Relaxed structures: amorphous SiO2/HfO2 with an oxide layer of 50% Eu and 50% Ga

Each slab has the added oxide between SiO2 below and HfO2 above. Learned potentials melted, quenched and relaxed it. DFT then relaxed only its middle, for up to 12 steps.

A slab (Eu4Ga4Hf24O108Si24), relaxed in r2SCAN:
164
Lattice="10.5 0 0 0 10.5 0 0 0 29" pbc="T T F"
O 4.651 5.591 5.242
O 7.371 4.934 5.271
O 1.428 1.684 5.518
O 9.384 2.866 5.512
O 2.756 3.813 5.479
O 6.246 7.569 5.457
O 9.777 0.232 5.782
Si 6.162 5.963 5.76
O 4.251 1.66 5.944
Si 10.389 1.69 6.086
O 6.855 2.518 6.122
Si 8.045 3.649 6.099
Si 3.29 5.213 6.061
O 2.093 6.323 6.073
O 6.211 10.37 6.083
Si 2.782 2.344 6.167
O 8.3 8.687 6.231
O 0.492 8.458 6.42
Si 6.706 8.83 6.403
Si 5.757 1.38 6.558
Si 9.676 9.382 6.666
Si 1.117 7.121 7.112
O 6.214 5.723 7.365
O 8.59 4.231 7.539
O 3.717 4.89 7.591
O 10.267 6.33 7.598
O 10.495 1.789 7.718
O 2.528 2.356 7.785
O 6.161 8.542 7.9
O 5.701 1.542 8.17
O 9.468 9.701 8.236
O 0.676 4.146 8.402
Si 9.78 4.975 8.364
Si 5.046 5.304 8.397
O 2.06 7.514 8.383
Si 1.121 2.605 8.559
O 4.875 6.738 9.281
Si 5.491 8.226 9.301
Si 6.354 1.789 9.605
O 7.318 3.062 9.714
O 4.911 4.319 9.673
O 4.4 9.338 9.705
O 7.146 0.396 9.803
Si 9.998 9.343 9.759
O 9.214 4.902 9.883
O 0.075 7.823 9.906
Si 1.654 7.349 9.963
O 1.394 2.354 10.128
O 0.458 0.048 10.255
O 6.582 8.368 10.545
O 2.241 5.965 10.574
Si 8.533 3.614 10.656
O 5.32 1.841 10.841
O 9.458 2.269 10.767
O 2.235 8.533 10.854
O 8.876 9.438 10.902
Si 7.345 9.806 10.94
Si 0.342 1.476 11.008
Si 3.53 9.4 11.085
O 3.077 0.455 11.248
Hf 3.824 4.93 11.29
Si 4.052 1.619 11.777
O 3.336 3.052 11.974
O 8.136 4.087 12.115
O 5.461 5.481 12.21
O 4.273 8.836 12.392
O 6.785 10.268 12.371
O 0.619 1.46 12.629
Eu 6.306 7.527 12.867
O 8.466 7.854 12.951
O 4.513 1.101 13.259
O 0.603 8.916 13.265
O 3.027 5.118 13.357
Eu 6.704 4.081 13.637
Si 6.064 0.531 13.683
Ga 0.33 0.125 13.943
Si 9.689 8.271 13.851
O 6.81 1.875 14.093
Eu 2.02 3.12 14.098
O 4.622 7.153 14.351
Si 3.449 6.025 14.624
Eu 3.552 9.126 14.624
O 5.702 9.772 14.614
O 6.884 6.01 14.71
O 9.339 9.705 14.796
O 1.505 0.911 15.103
O 9.87 7.209 15.083
O 0.776 4.435 15.203
O 2.264 6.976 15.164
O 4.259 5.151 15.752
O 2.978 2.908 16.21
Hf 5.861 6.797 16.172
Hf 0.668 6.072 16.253
Ga 9.311 8.679 16.446
O 4.446 8.338 16.567
O 7.474 8.039 16.717
O 0.549 8.314 17.033
Hf 1.658 1.613 17.087
Hf 3.871 4.09 17.632
O 9.767 5.722 17.604
O 2.256 5.42 17.731
O 5.684 5.488 17.702
O 2.492 10.438 17.762
O 10.389 1.692 17.878
O 9.031 9.816 18.007
O 5.859 10.428 18.109
Hf 4.128 9.256 18.29
O 5.078 2.802 18.583
Hf 7.253 8.942 18.576
Ga 0.989 8.861 18.727
O 2.433 2.514 18.759
O 5.472 7.95 19.077
O 2.71 8.077 19.077
O 7.817 2.108 19.237
Hf 9.312 0.886 19.31
O 7.852 7.27 19.436
Hf 6.025 1.388 19.501
Hf 9.416 5.926 19.502
Hf 6.064 6.062 19.591
Hf 2.153 6.181 19.603
O 0.372 7.378 19.666
Ga 2.453 1.008 19.797
O 4.079 5.261 19.896
O 0.788 10.393 19.921
O 4.088 0.086 20.022
O 0.639 4.913 20.104
O 7.642 4.902 20.084
O 7.622 10.217 20.106
O 2.394 0.999 21.695
O 5.889 0.997 21.689
O 9.398 1 21.687
O 2.395 6.247 21.692
O 5.892 6.248 21.692
O 9.396 6.251 21.689
O 2.393 3.725 21.885
O 5.89 3.727 21.881
O 9.392 3.729 21.882
O 2.395 8.974 21.883
O 5.891 8.976 21.887
O 9.394 8.98 21.883
Hf 0.642 4.845 22.175
Hf 4.141 4.846 22.177
Hf 7.641 4.846 22.175
Hf 0.646 10.097 22.176
Hf 4.142 10.095 22.181
Hf 7.643 10.094 22.174
Hf 2.392 2.261 23.277
Hf 5.89 2.26 23.27
Hf 9.392 2.259 23.27
Hf 2.393 7.51 23.275
Hf 5.892 7.509 23.276
Hf 9.394 7.512 23.271
O 0.643 0.971 23.647
O 4.144 0.972 23.649
O 7.643 0.97 23.64
O 0.643 6.222 23.643
O 4.142 6.221 23.647
O 7.644 6.221 23.643
O 0.64 3.412 23.701
O 4.142 3.413 23.703
O 7.639 3.41 23.696
O 0.643 8.664 23.701
O 4.141 8.662 23.707
O 7.643 8.662 23.7

A slab (Eu4Ga4Hf24O108Si24), relaxed in r2SCAN:
164
Lattice="10.5 0 0 0 10.5 0 0 0 29" pbc="T T F"
O 0.847 8.879 5.317
O 0.932 1.259 5.533
O 0.265 6.257 5.644
O 2.784 7.264 5.659
Si 1.23 7.497 6.087
O 1.045 3.868 6.238
Si 0.783 10.255 6.168
O 8.918 4.305 6.306
O 5.348 8.243 6.269
O 4.71 5.647 6.397
Si 4.135 7.156 6.516
Si 10.377 4.962 6.551
Si 1.398 2.364 6.662
O 9.794 10.191 6.765
O 8.168 1.87 6.888
O 2.973 2.084 6.963
O 4.761 0.127 7.054
O 6.418 3.913 7.084
O 2.071 10.156 7.186
Si 7.937 3.423 7.261
Si 5.804 9.42 7.338
O 7.31 9.97 7.269
Si 8.584 0.428 7.512
Si 3.33 0.616 7.593
Si 5.347 4.935 7.713
O 1.03 7.616 7.717
O 0.608 2.029 8.043
O 10.328 5.417 8.113
O 3.703 7.353 8.075
O 4.253 4.157 8.622
O 5.888 6.121 8.735
O 8.192 3.64 8.835
O 5.713 8.797 8.841
Si 0.256 6.779 8.882
O 9.165 0.664 9.033
Si 4.938 7.411 9.132
O 3.46 0.611 9.2
Si 0.002 1.486 9.428
O 9.692 7.679 9.685
O 1.457 6.243 9.811
O 1.08 0.628 10.23
Si 4.342 3.807 10.211
O 9.991 2.67 10.396
Si 8.49 3.289 10.388
Si 2.58 0.075 10.492
O 4.933 2.312 10.483
O 2.749 3.922 10.649
O 2.534 8.929 10.633
O 4.57 7.429 10.699
O 7.505 2.135 10.942
Si 1.845 5.222 10.956
O 5.114 4.788 11.19
Si 9.368 8.325 11.176
O 7.957 9.167 11.216
O 8.368 4.548 11.41
Si 6.041 1.843 11.57
Si 3.246 7.79 11.551
O 0.552 4.673 11.697
O 10.454 9.247 11.845
O 5.968 0.244 11.912
O 2.662 6.272 11.936
O 3.056 0.605 11.959
O 9.148 6.998 12.105
Si 7.091 9.705 12.491
Si 8.685 5.576 12.606
O 5.853 2.734 12.919
Si 0.512 3.923 13.145
O 3.404 8.305 13.083
Eu 4.268 4.907 13.201
O 6.479 8.362 13.166
Eu 10.075 0.383 13.312
O 10.287 2.534 13.268
Ga 2.973 10.087 13.459
O 7.387 5.817 13.596
O 2.047 3.956 13.675
O 9.782 4.983 13.727
O 7.911 10.455 13.679
Si 6.607 7.15 14.207
O 1.322 9.984 14.244
O 5.101 6.632 14.447
Ga 5.866 2.469 14.708
O 4.447 3.571 14.999
O 3.673 9.768 15.159
O 2.863 5.821 15.292
O 5.671 0.815 15.438
Hf 3.503 7.686 15.421
O 7.211 7.54 15.648
O 9.894 0.319 15.729
Hf 2.596 3.87 15.706
Eu 9 4.422 15.841
O 2.326 1.608 15.858
O 7.096 3.204 15.88
O 0.634 3.788 16.009
Eu 7.704 0.263 16.238
Hf 1.198 10.21 16.227
Ga 3.976 0.808 16.274
O 1.738 8.121 16.294
O 4.591 8.095 17.15
O 4.509 2.311 17.445
O 7.633 5.396 17.36
O 9.396 2.769 17.489
Hf 6.467 7.19 17.525
O 5.173 5.445 17.715
O 10.287 5.664 17.696
O 7.434 9.152 17.749
Hf 6.192 3.586 17.766
O 2.503 4.552 17.796
Ga 0.794 7.321 17.837
O 10.426 8.988 17.777
O 2.926 10.363 17.758
Hf 0.676 3.622 18.045
O 7.043 1.618 18.095
O 1.664 2.122 18.831
O 2.378 7.25 18.862
Hf 3.704 8.86 18.957
Hf 3.547 1.822 19.137
Hf 3.715 5.56 19.071
Hf 8.903 8.908 19.112
Hf 8.566 2.123 19.19
Hf 8.726 5.544 19.159
O 7.562 7.175 19.21
O 7.4 3.862 19.358
O 9.44 0.303 19.583
O 4.537 3.68 19.604
O 4.833 7.275 19.616
O 4.557 0.131 19.677
O 9.996 3.829 19.701
O 10.021 7.22 19.68
O 3.475 2.001 21.277
O 8.722 2 21.274
O 3.47 5.493 21.279
O 8.72 5.493 21.281
O 3.473 8.992 21.28
O 8.722 8.99 21.279
O 0.748 1.996 21.474
O 5.999 1.995 21.469
O 0.745 5.495 21.483
O 5.997 5.494 21.476
O 0.748 8.992 21.477
O 5.998 8.993 21.474
Hf 4.886 0.245 21.763
Hf 10.136 0.244 21.761
Hf 4.882 3.744 21.762
Hf 10.133 3.744 21.766
Hf 4.883 7.242 21.763
Hf 10.133 7.244 21.769
Hf 2.22 1.995 22.861
Hf 7.47 1.995 22.858
Hf 2.219 5.493 22.866
Hf 7.468 5.493 22.864
Hf 2.219 8.993 22.864
Hf 7.468 8.992 22.862
O 3.513 0.246 23.233
O 8.762 0.247 23.228
O 3.511 3.744 23.236
O 8.761 3.743 23.238
O 3.51 7.243 23.234
O 8.76 7.244 23.239
O 1.073 0.245 23.287
O 6.323 0.246 23.287
O 1.07 3.743 23.293
O 6.32 3.743 23.287
O 1.07 7.246 23.297
O 6.32 7.245 23.29
